Relaxed crystal structures

ZrN (Fm-3m), relaxed in PBEsol:
{"group": "Fm-3m", "cell": {"a": 4.552}, "sites": [["Zr", "4a", 0, 0, 0], ["N", "4b", 0.5, 0.5, 0.5]]}

ScNb3N4 (Pm-3m), relaxed in r2SCAN:
{"group": "Pm-3m", "cell": {"a": 4.417}, "sites": [["Nb", "3c", 0, 0.5, 0.5], ["Sc", "1a", 0, 0, 0], ["N", "1b", 0.5, 0.5, 0.5], ["N", "3d", 0.5, 0, 0]]}
